Relaxed structures from a DFT study of the gas-phase oxidative addition Rh(CH2CHCH2)(CO)2 + H2 → RhH2(CH2CHCH2)(CO)2

They can include metastable forms and fragments. Learned potentials proposed many of the starting structures.

A free molecule (5 C, 7 H, 2 O and 1 Rh atoms, singlet), relaxed in ωB97X-D3(BJ):
15
pbc="F F F"
Rh 0.234 0.712 -0.075
C -0.631 -1.122 1.069
H -1.643 -1.176 0.66
H -0.547 -1.189 2.157
C 0.474 -1.435 0.274
H 1.423 -1.66 0.77
C 0.483 -1.156 -1.132
H -0.421 -1.364 -1.712
H 1.415 -1.322 -1.676
C -1.497 1.042 -1
O -2.427 1.284 -1.604
C 0.199 2.145 1.188
O 0.232 3.003 1.934
H 0.954 1.586 -1.165
H 1.753 0.651 0.311

An intermediate (5 C, 7 H, 2 O and 1 Rh atoms, singlet), relaxed in ωB97X-D3(BJ):
15
pbc="F F F"
Rh -0.631 0.012 -0.235
C 0.816 0.008 1.428
H 1.178 1.038 1.491
H 0.524 -0.447 2.378
C 1.241 -0.819 0.366
H 1.246 -1.908 0.462
C 1.407 -0.176 -0.903
H 1.61 -0.796 -1.782
H 1.873 0.814 -0.929
C -0.788 1.886 -0.832
O -0.855 2.968 -1.18
C -2.166 -0.141 0.904
O -3.054 -0.217 1.615
H -1.093 -1.436 -1.122
H -1.308 -0.786 -1.66
